Relaxed point defects in Sc6MoO12 (R-3)

Each is one defect in a periodic cell, named by the atoms that it adds and removes. Nearby atoms may have rearranged, and its site needn't be the most stable one. Unless it was free, the lattice is the bulk crystal's, which may come from another functional.

O in place of one Mo atom (Mo5O73Sc36, charge +2), loosely relaxed in r2SCAN:
114
Lattice="0 -10.656 -2.9096 -9.2284 -5.328 2.9096 -9.2284 0 -8.7288" pbc="T T T"
O -12.7 -11.633 -9.319
O -8.414 -7.179 -9.31
O -11.102 -5.125 -9.213
Sc -14.722 -11.342 -9.01
Sc -10.425 -7.015 -8.971
Sc -9.94 -3.187 -8.784
Sc -11.38 -10.362 -8.37
Sc -7.915 -8.983 -8.392
O -10.388 -12.173 -8.18
O -9.991 -8.932 -8.188
O -11.94 -2.786 -8.192
O -7.357 -10.906 -8.134
O -6.222 -7.765 -7.705
O -12.972 -6.687 -7.678
O -8.672 -1.877 -7.683
O -13.274 -9.357 -7.618
O -15.619 -7.643 -7.623
O -16.577 -14.783 -7.532
O -15.181 -14.671 -6.971
O -12.35 -13.533 -6.876
O -14.464 -11.887 -6.915
O -10.251 -6.634 -6.871
O -7.678 -5.598 -6.848
O -10.01 -3.958 -6.804
O -17.337 -9.257 -6.372
O -13.074 -4.379 -6.357
O -8.496 -12.399 -6.337
O -11.168 -10.439 -6.323
O -8.113 -9.162 -6.317
O -6.464 -2.497 -6.28
Sc -15.124 -4.537 -6.198
Sc -10.511 -12.366 -6.065
Sc -16.319 -10.985 -6.055
Sc -11.766 -2.848 -6.072
Sc -7.059 -11.003 -6.023
Sc -10.041 -8.594 -6.02
Sc -5.956 -4.441 -6.042
Mo -9.269 -5.347 -5.801
Mo -13.806 -13.154 -5.707
Sc -8.402 -1.999 -5.666
Sc -3.809 -9.974 -5.56
Sc -6.798 -7.73 -5.567
Sc -12.529 -6.249 -5.558
Sc -13.007 -9.859 -5.535
Sc -16.074 -7.764 -5.467
O -5.76 -9.548 -5.263
O -5.356 -6.298 -5.28
O -14.985 -9.615 -5.237
O -11.933 -8.157 -5.247
O -14.565 -6.309 -5.236
O -13.378 -14.815 -4.9
O -8.681 -6.912 -4.801
O -8.249 -4.077 -4.811
O -12.88 -12.016 -4.711
O -10.802 -5.191 -4.697
O -5.548 -3.957 -3.955
O -10.291 -11.888 -3.943
O -7.666 -10.908 -3.909
O -9.855 -9.181 -3.92
O -5.2 -1.177 -3.948
O -6.535 -7.797 -3.454
O -13.057 -9.726 -3.413
O -3.869 -9.642 -3.43
O -12.74 -6.448 -3.412
O -3.462 -6.405 -3.394
Sc -10.045 -13.934 -3.172
Sc -2.387 -8.213 -3.184
Sc -5.455 -6.021 -3.188
Sc -5.964 -9.701 -3.128
Sc -11.723 -8.218 -3.113
Sc -14.713 -6.02 -3.141
O -0.584 -10.587 -3.01
Mo -9.26 -10.643 -2.909
Mo -4.618 -2.67 -2.928
Sc -6.791 -13.055 -2.716
Sc -3.367 -11.544 -2.734
Sc -8.428 -7.363 -2.709
Sc -11.427 -5.028 -2.685
Sc -7.944 -3.596 -2.727
Sc -12.473 -11.535 -2.573
Sc -2.112 -4.984 -2.579
O -7.354 -5.54 -2.48
O -5.417 -11.552 -2.4
O -10.37 -6.836 -2.371
O -1.067 -6.82 -2.36
O -10.038 -3.559 -2.385
O -11.915 -13.494 -2.349
O -1.562 -10.175 -2.077
O -8.702 -12.294 -1.905
O -6.233 -2.428 -1.911
O -3.633 -1.348 -1.876
O -10.767 -10.432 -1.77
O -8.24 -9.442 -1.84
O -3.988 -4.094 -1.822
O -2.954 -8.229 -1.051
O -5.24 -6.557 -1.085
O -9.588 -14.338 -0.98
O -12.232 -8.193 -1.029
O -5.628 -9.219 -0.934
O -1.201 -0.895 -0.887
O -6.455 -13.154 -0.634
O -8.482 -7.074 -0.613
O -11.162 -5.064 -0.554
O -8.119 -3.822 -0.605
Sc -7.084 -5.585 -0.423
Sc -10.558 -6.984 -0.303
Mo -4.469 -7.958 -0.102
Sc -8.317 -12.726 0.199
Sc -3.725 -4.588 0.229
Sc -7.998 -8.937 0.264
O -7.363 -10.899 0.489
O -5.756 -4.234 0.463
O -10.054 -8.72 0.688
O -7.073 -6.389 1.562

O in place of one Mo atom (Mo5O73Sc36, charge +4), loosely relaxed in r2SCAN:
114
Lattice="0 -10.656 -2.9096 -9.2284 -5.328 2.9096 -9.2284 0 -8.7288" pbc="T T T"
O -11.227 -9.623 -10.385
O -12.682 -11.726 -9.215
O -8.434 -7.158 -9.231
O -11.09 -5.074 -9.218
Sc -14.675 -11.384 -8.984
Sc -10.506 -7.032 -8.954
Sc -10.119 -3.21 -8.933
Mo -14.001 -8.042 -8.645
Sc -11.396 -10.358 -8.34
Sc -7.938 -8.98 -8.302
O -10.346 -12.151 -8.168
O -16.561 -10.881 -8.209
O -7.29 -10.921 -8.074
O -9.982 -8.899 -8.085
O -11.973 -2.806 -8.109
O -8.855 -1.522 -7.993
O -12.796 -6.801 -7.852
O -15.49 -7.823 -7.689
O -6.212 -7.822 -7.655
O -13.244 -9.463 -7.648
O -16.437 -14.694 -7.374
O -15.009 -14.681 -6.926
O -14.504 -11.934 -6.887
O -10.256 -6.532 -6.865
O -7.675 -5.568 -6.905
O -12.309 -13.531 -6.827
O -9.754 -3.724 -6.828
O -8.45 -12.439 -6.352
O -17.389 -9.155 -6.373
O -13.053 -4.43 -6.38
O -6.591 -2.474 -6.409
O -11.132 -10.436 -6.265
O -8.126 -9.204 -6.231
Sc -10.506 -12.361 -6.079
Sc -16.36 -10.92 -6.067
Sc -15.147 -4.471 -6.128
Sc -6.013 -4.445 -6.137
Sc -7.024 -11.037 -5.974
Sc -10.05 -8.568 -6.045
O -18.059 -5.677 -5.962
Sc -11.693 -2.928 -6.029
Mo -9.24 -5.298 -5.832
Mo -13.814 -13.17 -5.689
Sc -3.779 -9.965 -5.593
Sc -16.066 -7.709 -5.591
Sc -12.507 -6.263 -5.643
Sc -12.995 -9.885 -5.54
Sc -6.791 -7.774 -5.546
Sc -8.416 -2.023 -5.545
O -14.987 -9.558 -5.309
O -5.759 -9.585 -5.257
O -11.93 -8.164 -5.262
O -14.564 -6.34 -5.333
O -5.407 -6.286 -5.28
O -13.363 -14.834 -4.896
O -8.661 -6.829 -4.805
O -10.829 -5.048 -4.816
O -8.176 -4.092 -4.785
O -12.893 -11.993 -4.706
O -10.222 -11.908 -3.96
O -5.588 -3.99 -4.014
O -9.839 -9.134 -3.944
O -7.659 -11.054 -3.772
O -5.059 -1.171 -3.822
O -3.855 -9.637 -3.497
O -12.75 -6.427 -3.482
O -13.104 -9.701 -3.421
O -6.566 -7.863 -3.444
O -3.473 -6.415 -3.419
Sc -10.092 -13.989 -3.294
Sc -2.356 -8.167 -3.255
Sc -11.771 -8.175 -3.157
Sc -5.477 -6.15 -3.157
Sc -14.708 -6.032 -3.17
Sc -5.893 -9.767 -3.145
Mo -9.327 -10.56 -2.993
Mo -4.656 -2.843 -3.029
Sc -11.457 -4.978 -2.763
Sc -6.737 -13.097 -2.705
Sc -8.424 -7.333 -2.697
Sc -7.936 -3.64 -2.697
Sc -12.549 -11.543 -2.603
Sc -3.296 -11.442 -2.562
Sc -2.104 -5.036 -2.604
O -10.001 -3.578 -2.454
O -11.93 -13.492 -2.423
O -5.333 -11.619 -2.403
O -10.376 -6.839 -2.441
O -7.313 -5.569 -2.406
O -1.059 -6.782 -2.312
O -6.147 -2.447 -1.904
O -8.719 -12.473 -1.786
O -10.774 -10.509 -1.814
O -8.297 -9.488 -1.824
O -3.989 -4.079 -1.82
O -3.273 -1.287 -1.806
O -9.402 -13.702 -1.258
O -1.878 -1.127 -1.243
O -5.492 -9.323 -1.07
O -2.772 -8.447 -1.121
O -12.245 -8.247 -1.052
O -5.213 -6.658 -1.11
O -11.162 -5.066 -0.667
O -6.45 -13.143 -0.617
O -8.488 -7.095 -0.571
O -8.108 -3.833 -0.609
Sc -10.584 -7.01 -0.357
Sc -7.131 -5.621 -0.307
Sc -8.056 -8.983 0.246
Sc -8.272 -12.713 0.343
Sc -3.728 -4.611 0.257
O -5.761 -4.327 0.505
O -10.063 -8.797 0.584
O -7.596 -5.795 2.002

O in place of one Mo atom (Mo5O73Sc36, charge -2), loosely relaxed in r2SCAN:
114
Lattice="0 -10.656 -2.9096 -9.2284 -5.328 2.9096 -9.2284 0 -8.7288" pbc="T T T"
O -10.694 -10.532 -10.668
O -12.711 -11.73 -9.314
O -8.494 -7.032 -9.235
Sc -14.714 -11.346 -9.006
Sc -10.546 -7.057 -8.962
Sc -10.127 -3.378 -8.886
Sc -7.915 -8.926 -8.621
O -9.654 -0.47 -8.541
Sc -11.372 -10.364 -8.44
O -7.36 -10.88 -8.192
O -16.555 -10.837 -8.207
O -9.977 -8.931 -8.206
O -12.03 -2.9 -8.175
O -10.397 -12.191 -8.144
O -9.012 -1.586 -7.794
O -17.099 -14.595 -7.686
O -13.18 -9.52 -7.667
O -15.385 -8.035 -7.737
O -6.177 -7.769 -7.693
O -12.858 -6.775 -7.679
O -12.211 -13.557 -6.852
O -14.461 -11.919 -6.923
O -10.194 -6.592 -6.856
O -7.664 -5.519 -6.875
O -14.662 -14.692 -6.808
O -9.882 -3.834 -6.806
O -6.704 -2.464 -6.476
O -8.085 -9.093 -6.358
O -8.477 -12.373 -6.324
O -11.078 -10.424 -6.339
O -17.392 -9.124 -6.338
O -13.083 -4.429 -6.332
Sc -16.318 -10.921 -6.109
Sc -7.079 -10.892 -6.079
Sc -5.975 -4.367 -6.147
Sc -11.755 -2.924 -6.051
Sc -10.615 -12.38 -5.988
Sc -10.031 -8.638 -6.049
Sc -15.386 -4.455 -5.974
Mo -13.847 -13.341 -5.829
Sc -16.087 -7.573 -5.763
Mo -9.231 -5.339 -5.791
Sc -12.994 -9.959 -5.577
Sc -3.753 -9.987 -5.583
Sc -6.754 -7.706 -5.597
Sc -12.548 -6.256 -5.556
Sc -8.463 -1.995 -5.497
O -14.959 -9.556 -5.322
O -5.708 -9.507 -5.301
O -11.924 -8.176 -5.27
O -5.403 -6.21 -5.307
O -14.571 -6.325 -5.228
O -12.801 -11.997 -4.824
O -8.582 -6.797 -4.759
O -13.157 -14.732 -4.707
O -10.804 -5.172 -4.728
O -8.267 -4.043 -4.742
O -7.647 -10.771 -4.01
O -9.814 -9.108 -3.952
O -5.575 -3.892 -4.029
O -5.233 -1.166 -3.96
O -10.187 -11.914 -3.904
O -13.092 -9.681 -3.451
O -3.79 -9.735 -3.457
O -3.497 -6.406 -3.47
O -6.473 -7.767 -3.447
O -12.728 -6.459 -3.391
Sc -5.881 -9.701 -3.186
Sc -2.381 -8.225 -3.194
Sc -14.722 -6.093 -3.163
Sc -11.653 -8.269 -3.142
Sc -5.451 -5.96 -3.147
Sc -10.08 -13.971 -3.013
Mo -9.189 -10.63 -2.903
Mo -4.63 -2.687 -2.934
Sc -6.731 -13.067 -2.682
Sc -12.532 -11.555 -2.7
Sc -3.332 -11.623 -2.726
Sc -8.366 -7.314 -2.653
Sc -11.402 -5.008 -2.66
Sc -2.172 -5.034 -2.662
Sc -7.964 -3.592 -2.624
O -12.028 -13.49 -2.417
O -5.388 -11.576 -2.448
O -10.337 -6.836 -2.357
O -7.32 -5.506 -2.372
O -10.007 -3.578 -2.361
O -1.139 -6.76 -2.312
O -8.482 -11.977 -1.866
O -10.815 -10.386 -1.876
O -4.058 -4.16 -1.878
O -6.206 -2.443 -1.883
O -3.587 -1.413 -1.901
O -8.243 -9.311 -1.848
O -5.475 -9.298 -1.139
O -12.245 -8.197 -1.054
O -9.823 -14.058 -1.027
O -2.935 -8.339 -1.037
O -5.199 -6.535 -1.012
O -1.214 -1.217 -0.838
O -6.469 -13.106 -0.605
O -8.478 -7.06 -0.516
O -11.085 -5.116 -0.492
O -1.946 -5.128 -0.496
O -8.124 -3.774 -0.507
Sc -10.556 -7.027 -0.285
Sc -7.098 -5.587 -0.131
Mo -4.584 -8.054 -0.033
Sc -8.459 -12.865 0.178
Sc -8.002 -8.96 0.254
Sc -3.828 -4.719 0.295
O -5.743 -4.177 0.508
O -10.078 -8.836 0.614
O -7.33 -5.865 1.862

O in place of one Mo atom (Mo5O73Sc36, charge -4), loosely relaxed in r2SCAN:
114
Lattice="0 -10.656 -2.9096 -9.2284 -5.328 2.9096 -9.2284 0 -8.7288" pbc="T T T"
O -8.978 -10.629 -10.682
O -8.393 -7.133 -9.337
O -12.75 -11.881 -9.206
Sc -14.692 -11.365 -9.031
Sc -10.466 -7.018 -8.995
Sc -10.162 -3.269 -9.009
Sc -11.371 -10.422 -8.614
Sc -7.901 -8.938 -8.482
O -10.342 -12.216 -8.208
O -7.323 -10.858 -8.158
O -16.542 -10.837 -8.227
O -9.993 -8.908 -8.221
O -12.028 -2.931 -8.113
O -17.131 -14.912 -7.686
O -13.112 -9.486 -7.734
O -15.399 -8.063 -7.721
O -6.186 -7.806 -7.666
O -12.996 -6.717 -7.588
O -8.455 -1.307 -7.582
O -14.761 -14.599 -6.864
O -12.236 -13.532 -6.855
O -14.457 -11.852 -6.884
O -10.226 -6.581 -6.881
O -7.659 -5.539 -6.91
O -9.799 -3.797 -6.874
O -8.131 -9.108 -6.364
O -6.532 -2.497 -6.358
O -8.494 -12.383 -6.349
O -11.07 -10.46 -6.329
O -17.396 -9.082 -6.342
O -13.095 -4.438 -6.316
Sc -7.067 -10.957 -6.063
Sc -16.326 -10.872 -6.142
Sc -10.089 -8.66 -6.09
Sc -15.231 -4.491 -6.078
Sc -5.915 -4.393 -6.14
Sc -10.58 -12.393 -6.037
Sc -11.716 -2.972 -6.041
Mo -13.856 -13.318 -5.85
Sc -16.046 -7.543 -5.767
Mo -9.224 -5.295 -5.837
Sc -12.985 -9.996 -5.619
Sc -3.81 -9.977 -5.634
Sc -6.785 -7.71 -5.587
Sc -8.379 -2.007 -5.557
Sc -12.529 -6.27 -5.55
O -5.769 -9.514 -5.35
O -14.942 -9.559 -5.336
O -11.941 -8.199 -5.273
O -5.402 -6.252 -5.311
O -14.541 -6.305 -5.186
O -13.21 -14.811 -4.792
O -12.834 -12.036 -4.799
O -8.606 -6.778 -4.788
O -10.826 -5.108 -4.785
O -8.281 -4.058 -4.755
O -7.644 -10.809 -4.011
O -9.821 -9.136 -3.974
O -5.597 -3.947 -4.002
O -5.261 -1.203 -3.996
O -10.17 -11.941 -3.921
O -3.895 -9.716 -3.585
O -13.064 -9.723 -3.46
O -6.493 -7.784 -3.464
O -3.513 -6.448 -3.469
O -12.703 -6.486 -3.394
Sc -5.877 -9.723 -3.188
Sc -2.358 -8.418 -3.073
Sc -11.649 -8.286 -3.119
Sc -14.686 -6.041 -3.14
Sc -5.457 -5.973 -3.142
Sc -10.098 -14.011 -3.024
Mo -9.205 -10.631 -2.93
Mo -4.625 -2.688 -2.917
Sc -3.131 -11.568 -2.756
Sc -6.73 -13.033 -2.71
Sc -12.535 -11.601 -2.665
Sc -8.378 -7.302 -2.66
Sc -2.175 -5.098 -2.675
Sc -11.372 -5.076 -2.643
Sc -7.963 -3.595 -2.638
O -12.014 -13.526 -2.443
O -5.381 -11.584 -2.405
O -10.325 -6.859 -2.387
O -7.364 -5.508 -2.406
O -10.021 -3.6 -2.371
O -1.096 -6.786 -2.339
O -8.475 -11.963 -1.859
O -10.829 -10.407 -1.898
O -2.091 -10.126 -1.852
O -8.236 -9.313 -1.887
O -4.053 -4.17 -1.874
O -6.29 -2.457 -1.914
O -3.841 -1.381 -1.881
O -5.452 -9.286 -1.144
O -9.771 -14.08 -1.03
O -12.249 -8.183 -1.021
O -3.032 -7.915 -1.033
O -5.317 -6.493 -1.007
O -1.382 -1.471 -1.024
O -6.517 -13.161 -0.547
O -8.463 -7.049 -0.512
O -11.128 -5.15 -0.508
O -1.938 -5.124 -0.528
O -8.133 -3.769 -0.514
Sc -7.093 -5.566 -0.167
Sc -10.515 -7.056 -0.106
Mo -4.595 -8.003 -0.027
Sc -8.489 -12.865 0.083
Sc -7.957 -8.962 0.212
Sc -3.802 -4.695 0.285
O -9.996 -8.989 0.485
O -5.713 -4.12 0.479
O -7.21 -5.846 1.807

O in place of one Mo atom (Mo5O73Sc36, charge -6), loosely relaxed in r2SCAN:
114
Lattice="0 -10.656 -2.9096 -9.2284 -5.328 2.9096 -9.2284 0 -8.7288" pbc="T T T"
O -10.405 -10.977 -10.347
O -12.721 -11.845 -9.167
O -8.509 -7.008 -9.232
Sc -14.664 -11.355 -9.076
Sc -10.555 -6.989 -8.977
Sc -10.014 -3.134 -8.9
Sc -7.981 -8.915 -8.632
Sc -11.263 -10.537 -8.492
O -16.51 -10.898 -8.244
O -7.346 -10.839 -8.242
O -10.036 -8.911 -8.223
O -10.313 -12.368 -8.088
O -12.013 -2.869 -8.109
O -17.062 -14.543 -7.684
O -13.082 -9.433 -7.742
O -15.396 -7.99 -7.733
O -6.201 -7.81 -7.723
O -8.657 -2.034 -7.657
O -12.918 -6.698 -7.629
O -14.621 -14.627 -6.87
O -14.402 -11.838 -6.89
O -10.219 -6.674 -6.854
O -7.648 -5.568 -6.874
O -10.014 -4.051 -6.88
O -12.189 -13.561 -6.805
O -17.345 -9.193 -6.464
O -8.131 -9.112 -6.386
O -8.435 -12.378 -6.317
O -11.072 -10.498 -6.328
O -13.093 -4.432 -6.293
O -6.423 -2.466 -6.288
Sc -16.317 -10.907 -6.134
Sc -7.091 -10.896 -6.118
Sc -10.078 -8.664 -6.081
Sc -5.954 -4.393 -6.101
Sc -10.511 -12.438 -6.01
Sc -15.383 -4.455 -5.983
Sc -11.748 -2.963 -6.028
Mo -13.84 -13.317 -5.855
Mo -9.263 -5.343 -5.829
Sc -16.141 -7.578 -5.702
Sc -8.354 -1.996 -5.694
Sc -13.005 -10.001 -5.612
Sc -3.785 -9.965 -5.627
Sc -6.799 -7.697 -5.624
Sc -12.583 -6.277 -5.547
O -5.742 -9.491 -5.359
O -14.956 -9.562 -5.306
O -11.963 -8.211 -5.278
O -5.397 -6.254 -5.314
O -14.584 -6.3 -5.189
O -13.194 -14.804 -4.755
O -12.838 -12.019 -4.779
O -8.599 -6.848 -4.781
O -8.275 -4.046 -4.824
O -10.801 -5.209 -4.703
O -7.623 -10.781 -4.04
O -9.837 -9.155 -3.991
O -5.606 -3.951 -3.965
O -5.266 -1.187 -3.974
O -10.134 -11.97 -3.921
O -3.83 -9.673 -3.574
O -13.08 -9.706 -3.457
O -6.466 -7.781 -3.469
O -3.495 -6.366 -3.501
O -12.7 -6.497 -3.387
Sc -5.833 -9.719 -3.204
Sc -2.365 -8.211 -3.206
Sc -11.637 -8.301 -3.124
Sc -14.657 -6.026 -3.118
Sc -5.463 -5.968 -3.122
Sc -10.063 -14.02 -3.033
Mo -9.175 -10.647 -2.931
Mo -4.617 -2.662 -2.886
Sc -6.683 -13.047 -2.704
Sc -12.54 -11.557 -2.689
Sc -2.98 -11.519 -2.748
Sc -8.361 -7.31 -2.68
Sc -7.912 -3.596 -2.677
Sc -11.372 -5.074 -2.635
Sc -2.146 -5.017 -2.637
O -12.007 -13.486 -2.464
O -5.324 -11.566 -2.445
O -10.318 -6.878 -2.38
O -7.374 -5.516 -2.43
O -9.969 -3.642 -2.38
O -1.098 -6.737 -2.343
O -8.445 -11.958 -1.876
O -10.809 -10.391 -1.926
O -8.22 -9.317 -1.913
O -6.25 -2.489 -1.886
O -3.839 -1.354 -1.859
O -4.024 -4.132 -1.844
O -2.133 -9.839 -1.736
O -3.145 -7.825 -1.163
O -9.8 -14.036 -1.058
O -5.487 -9.289 -1.132
O -1.393 -1.45 -1.107
O -12.242 -8.19 -1.013
O -5.353 -6.471 -1.01
O -6.447 -13.107 -0.636
O -8.43 -7.066 -0.535
O -11.112 -5.148 -0.509
O -1.917 -5.074 -0.516
O -8.104 -3.772 -0.517
Sc -10.474 -7.077 -0.157
Sc -7.083 -5.589 -0.108
Mo -4.585 -7.994 -0.02
Sc -8.436 -12.853 0.151
Sc -7.898 -8.992 0.187
Sc -3.772 -4.64 0.314
O -9.94 -8.97 0.452
O -5.711 -4.153 0.503
O -7.32 -5.832 1.866

O in place of one Mo atom (Mo5O73Sc36, charge +3, atomic moments summing to 0.8 μB), loosely relaxed in r2SCAN:
114
Lattice="0 -10.656 -2.9096 -9.2284 -5.328 2.9096 -9.2284 0 -8.7288" pbc="T T T"
O -12.681 -11.647 -9.324
O -8.406 -7.179 -9.312
O -11.105 -5.125 -9.217
Sc -14.709 -11.347 -9.001
Sc -10.415 -7.023 -8.982
Sc -10.031 -3.3 -8.857
Sc -11.378 -10.366 -8.375
Sc -7.897 -8.982 -8.392
O -9.99 -8.917 -8.172
O -11.955 -2.813 -8.201
O -10.385 -12.158 -8.139
O -7.369 -10.923 -8.118
O -6.215 -7.75 -7.701
O -12.957 -6.693 -7.681
O -8.788 -1.888 -7.658
O -13.275 -9.359 -7.618
O -15.643 -7.608 -7.618
O -16.611 -14.821 -7.542
O -15.223 -14.693 -6.958
O -12.343 -13.537 -6.868
O -14.462 -11.901 -6.917
O -10.222 -6.562 -6.887
O -7.669 -5.554 -6.868
O -9.847 -3.778 -6.802
O -17.349 -9.243 -6.359
O -13.079 -4.369 -6.365
O -8.492 -12.407 -6.321
O -11.155 -10.42 -6.318
O -8.108 -9.145 -6.306
O -6.518 -2.5 -6.307
Sc -15.132 -4.532 -6.188
Sc -16.312 -10.983 -6.066
Sc -11.712 -2.873 -6.075
Sc -10.527 -12.361 -6.041
Sc -7.053 -11.005 -6.008
Sc -10.045 -8.599 -6.035
Sc -5.93 -4.431 -6.045
Mo -9.21 -5.372 -5.773
Mo -13.79 -13.149 -5.705
Sc -3.799 -9.986 -5.565
Sc -6.752 -7.761 -5.561
Sc -12.54 -6.228 -5.571
Sc -12.99 -9.841 -5.542
Sc -16.048 -7.798 -5.482
Sc -8.417 -2.037 -5.54
O -14.971 -9.596 -5.259
O -5.753 -9.558 -5.255
O -11.915 -8.132 -5.259
O -5.355 -6.29 -5.288
O -14.578 -6.328 -5.243
O -13.391 -14.812 -4.899
O -8.66 -6.863 -4.787
O -10.813 -5.107 -4.78
O -8.234 -4.092 -4.765
O -12.863 -12.001 -4.721
O -5.552 -3.957 -3.963
O -5.209 -1.184 -3.952
O -10.297 -11.878 -3.939
O -7.661 -10.919 -3.899
O -9.833 -9.168 -3.919
O -6.533 -7.803 -3.456
O -13.048 -9.714 -3.424
O -3.871 -9.656 -3.429
O -12.738 -6.425 -3.434
O -3.469 -6.414 -3.403
Sc -10.046 -13.934 -3.174
Sc -2.41 -8.216 -3.181
Sc -5.459 -6.015 -3.186
Sc -5.959 -9.709 -3.11
Sc -11.718 -8.197 -3.126
Sc -14.722 -6.03 -3.14
O -0.59 -10.561 -3.041
Mo -9.256 -10.643 -2.909
Mo -4.617 -2.671 -2.931
Sc -6.803 -13.05 -2.706
Sc -3.37 -11.56 -2.733
Sc -8.42 -7.381 -2.68
Sc -11.434 -4.998 -2.714
Sc -7.936 -3.607 -2.688
Sc -12.464 -11.535 -2.585
Sc -2.126 -4.999 -2.609
O -7.351 -5.551 -2.46
O -5.415 -11.559 -2.387
O -10.363 -6.812 -2.4
O -1.075 -6.83 -2.362
O -10.034 -3.554 -2.374
O -11.913 -13.498 -2.343
O -1.56 -10.172 -2.092
O -8.723 -12.317 -1.909
O -6.223 -2.43 -1.902
O -3.615 -1.359 -1.89
O -10.771 -10.435 -1.775
O -8.238 -9.452 -1.831
O -3.993 -4.108 -1.838
O -12.24 -8.191 -1.05
O -5.225 -6.555 -1.077
O -9.595 -14.414 -0.95
O -2.948 -8.241 -1.049
O -5.635 -9.211 -0.923
O -1.196 -0.873 -0.908
O -6.459 -13.158 -0.625
O -8.497 -7.086 -0.613
O -11.172 -5.065 -0.583
O -8.119 -3.837 -0.594
Sc -7.087 -5.608 -0.4
Sc -10.579 -6.983 -0.322
Mo -4.456 -7.964 -0.106
Sc -8.319 -12.718 0.191
Sc -3.762 -4.605 0.221
Sc -7.998 -8.939 0.268
O -7.359 -10.895 0.497
O -5.773 -4.247 0.473
O -10.068 -8.738 0.663
O -7.139 -6.385 1.605

O in place of one Mo atom (Mo5O73Sc36, charge +1, atomic moments summing to 0.9 μB), loosely relaxed in r2SCAN:
114
Lattice="0 -10.656 -2.9096 -9.2284 -5.328 2.9096 -9.2284 0 -8.7288" pbc="T T T"
O -12.723 -11.658 -9.306
O -8.423 -7.195 -9.338
O -11.103 -5.117 -9.205
Sc -14.749 -11.358 -9.013
Sc -10.431 -7.015 -8.971
Sc -9.964 -3.208 -8.792
Sc -11.377 -10.384 -8.39
Sc -7.927 -8.98 -8.41
O -10.391 -12.194 -8.173
O -9.998 -8.944 -8.206
O -11.98 -2.816 -8.171
O -7.356 -10.905 -8.134
O -6.225 -7.758 -7.72
O -12.946 -6.702 -7.684
O -13.267 -9.363 -7.63
O -15.608 -7.655 -7.616
O -8.661 -1.936 -7.647
O -16.571 -14.829 -7.528
O -15.173 -14.691 -6.975
O -12.361 -13.535 -6.883
O -14.467 -11.889 -6.921
O -10.237 -6.652 -6.862
O -7.683 -5.589 -6.858
O -10.036 -3.978 -6.804
O -17.349 -9.259 -6.377
O -8.5 -12.383 -6.32
O -11.165 -10.448 -6.328
O -8.11 -9.127 -6.344
O -13.081 -4.407 -6.346
O -6.455 -2.498 -6.27
Sc -15.126 -4.561 -6.188
Sc -16.333 -10.995 -6.088
Sc -5.95 -4.44 -6.053
Sc -11.782 -2.865 -6.065
Sc -10.512 -12.371 -6.039
Sc -7.058 -10.97 -6.038
Sc -10.045 -8.614 -6.009
Mo -9.268 -5.346 -5.801
Mo -13.806 -13.157 -5.713
Sc -3.821 -9.983 -5.569
Sc -6.795 -7.705 -5.572
Sc -8.396 -2.003 -5.639
Sc -13.011 -9.865 -5.548
Sc -16.075 -7.781 -5.464
Sc -12.526 -6.266 -5.545
O -5.752 -9.512 -5.285
O -11.94 -8.171 -5.256
O -5.358 -6.279 -5.285
O -14.992 -9.625 -5.25
O -14.561 -6.334 -5.231
O -13.379 -14.819 -4.909
O -8.649 -6.872 -4.788
O -8.26 -4.061 -4.806
O -12.866 -12.015 -4.729
O -10.805 -5.204 -4.69
O -7.679 -10.779 -4.003
O -5.548 -3.944 -3.964
O -10.254 -11.898 -3.901
O -9.85 -9.111 -3.924
O -5.196 -1.16 -3.936
O -6.518 -7.768 -3.456
O -13.064 -9.724 -3.43
O -3.858 -9.66 -3.442
O -12.734 -6.469 -3.405
O -3.454 -6.403 -3.417
Sc -2.325 -8.247 -3.221
Sc -5.439 -6.005 -3.185
Sc -10.083 -13.963 -3.1
Sc -5.947 -9.67 -3.146
Sc -11.686 -8.256 -3.11
Sc -14.702 -6.026 -3.138
O -0.59 -10.786 -2.894
Mo -9.204 -10.624 -2.904
Mo -4.617 -2.674 -2.927
Sc -6.739 -13.073 -2.711
Sc -3.367 -11.56 -2.729
Sc -8.434 -7.353 -2.707
Sc -11.424 -5.046 -2.675
Sc -7.966 -3.582 -2.703
Sc -12.459 -11.526 -2.579
Sc -2.121 -4.987 -2.599
O -7.343 -5.514 -2.462
O -11.995 -13.497 -2.404
O -5.43 -11.537 -2.408
O -10.046 -3.57 -2.387
O -10.374 -6.831 -2.345
O -1.085 -6.772 -2.339
O -1.59 -10.272 -2.053
O -8.485 -12.011 -1.888
O -8.234 -9.331 -1.857
O -6.239 -2.422 -1.906
O -3.639 -1.367 -1.866
O -10.777 -10.385 -1.807
O -4.008 -4.111 -1.824
O -2.946 -8.237 -1.073
O -5.239 -6.555 -1.072
O -9.685 -14.09 -1.046
O -12.238 -8.19 -1.023
O -5.613 -9.221 -0.949
O -1.206 -1.068 -0.811
O -6.457 -13.182 -0.627
O -8.495 -7.038 -0.582
O -8.126 -3.785 -0.571
O -11.166 -5.079 -0.53
Sc -7.097 -5.571 -0.417
Sc -10.559 -6.99 -0.273
Mo -4.454 -7.968 -0.12
Sc -8.389 -12.764 0.131
Sc -3.725 -4.615 0.236
Sc -8 -8.931 0.255
O -7.368 -10.888 0.483
O -5.751 -4.245 0.47
O -10.052 -8.747 0.671
O -7.057 -6.398 1.567
